Relaxed surfaces of ScGa2AgAu2O6 (C2/m)

Miller indices refer to the conventional cell with roughly a = 5.3 Å, b = 9.2 Å, c = 6.4 Å, beta = 106.2°. A slab's termination, or an adsorbate's site, needn't be the most stable one. Unless it was free, the lattice is the bulk crystal's, which may come from another functional.

A (100) slab (4 Ag, 8 Au, 8 Ga, 24 O and 4 Sc atoms), relaxed in r2SCAN:
48
Lattice="6.4233 0 0 0 9.1823 0 0 0 23.7853" pbc="T T F"
O 1.165 4.591 7.538
O 1.27 1.662 7.561
O 1.27 7.52 7.561
Sc 0.266 0 8.077
Au 3.257 1.634 8.062
Ag 3.214 4.591 8.083
Au 3.257 7.548 8.062
Ga 0.21 3.118 8.185
Ga 0.21 6.064 8.185
O 5.297 4.591 8.534
O 5.259 1.633 8.561
O 5.259 7.549 8.561
O 0.441 0 10.081
O 0.483 3.006 10.108
O 0.483 6.177 10.108
Ag 2.509 0 10.607
Ga 5.664 1.51 10.569
Sc 5.545 4.591 10.6
Ga 5.664 7.672 10.569
Au 2.464 3.019 10.66
Au 2.464 6.163 10.66
O 4.572 0 11.12
O 4.433 2.944 11.22
O 4.433 6.238 11.22
O 6.192 1.647 12.565
O 6.192 7.535 12.565
O 6.052 4.591 12.666
Au 1.737 1.572 13.125
Au 1.737 7.61 13.125
Sc 5.08 0 13.186
Ga 4.96 3.081 13.216
Ag 1.692 4.591 13.178
Ga 4.96 6.101 13.216
O 3.718 1.585 13.678
O 3.76 4.591 13.705
O 3.718 7.597 13.678
O 5.365 2.958 15.225
O 5.365 6.224 15.225
O 5.327 0 15.251
Ga 3.991 1.473 15.6
Ga 3.991 7.709 15.6
Ag 0.987 0 15.702
Au 0.944 2.957 15.723
Sc 3.935 4.591 15.708
Au 0.944 6.225 15.723
O 3.036 0 16.248
O 2.931 2.929 16.225
O 2.931 6.253 16.225

A (13-1) slab (4 Ag, 8 Au, 8 Ga, 24 O and 4 Sc atoms), relaxed in r2SCAN:
48
Lattice="7.1165 0 0 3.1325 8.3155 0 0 0 23.8121" pbc="T T F"
O 2.683 4.867 7.47
O 3.973 1.811 7.57
O 8.408 7.484 7.69
Au 2.165 1 8.034
Sc 4.202 3.748 8.109
Ag 7.993 3.865 8.089
Ga 5.544 0.97 8.23
Ga 2.879 6.553 8.201
Au 6.615 6.625 8.177
O 0.333 0.145 8.447
O 6.143 2.862 8.579
O 4.81 5.8 8.687
O 5.378 0.927 10.127
O 2.675 6.355 10.119
O 4.017 3.639 10.156
Sc 0.11 0.058 10.59
Ga 5.814 2.776 10.57
Au 7.986 5.506 10.643
Ga 4.472 5.56 10.629
Au 2.22 2.792 10.668
Ag 6.702 8.303 10.69
O 6.18 4.63 11.113
O 7.541 2.009 11.248
O 4.9 7.374 11.256
O 5.364 2.452 12.564
O 4.021 5.404 12.556
O 9.857 8.147 12.699
Au 3.568 1.669 13.144
Ag 2.219 4.474 13.123
Ga 7.091 1.686 13.242
Sc 5.678 4.404 13.222
Ga 4.449 7.217 13.183
Au 8.052 7.271 13.169
O 1.772 0.822 13.656
O 7.527 3.534 13.685
O 6.246 6.422 13.693
O 4.111 6.977 15.125
O 6.762 1.6 15.233
O 5.456 4.316 15.366
Ga 7.361 3.491 15.582
Ga 6.042 6.224 15.611
Au 9.422 6.152 15.635
Ag 4.912 0.597 15.723
Sc 1.587 0.714 15.703
Au 3.624 3.461 15.778
O 7.629 5.294 16.122
O 1.815 2.651 16.242
O 6.238 7.91 16.342

A (010) slab (3 Ag, 6 Au, 6 Ga, 18 O and 3 Sc atoms), relaxed in r2SCAN:
36
Lattice="5.3309 0 0 -1.7852 6.1703 0 0 0 27.3245" pbc="T T F"
O 4.159 1.024 7.452
Au -0.893 3.085 7.513
O -0.613 5.147 7.452
Ga 2.665 0 7.79
Sc 0 0 8.905
O 1.791 0.994 9.14
Ag 1.773 3.085 9.137
O 1.754 5.176 9.14
Ga 2.665 0 10.64
O 4.411 1.014 10.656
Au -0.893 3.085 10.651
O -0.865 5.156 10.656
Ga 0 0 12.128
O 1.741 1.027 12.056
Au 1.773 3.085 12.103
O 1.804 5.143 12.056
Sc 2.665 0 13.662
O 4.514 0.962 13.662
Ag -0.893 3.085 13.662
O -0.968 5.208 13.662
Ga 0 0 15.197
Au 1.773 3.085 15.221
O 1.741 1.027 15.268
O 1.804 5.143 15.268
Ga 2.665 0 16.684
O 4.411 1.014 16.668
Au -0.893 3.085 16.673
O -0.865 5.156 16.668
O 1.791 0.994 18.185
Ag 1.773 3.085 18.187
O 1.754 5.176 18.185
Sc 0 0 18.42
Ga 2.665 0 19.534
Au -0.893 3.085 19.811
O 4.159 1.024 19.873
O -0.613 5.147 19.873
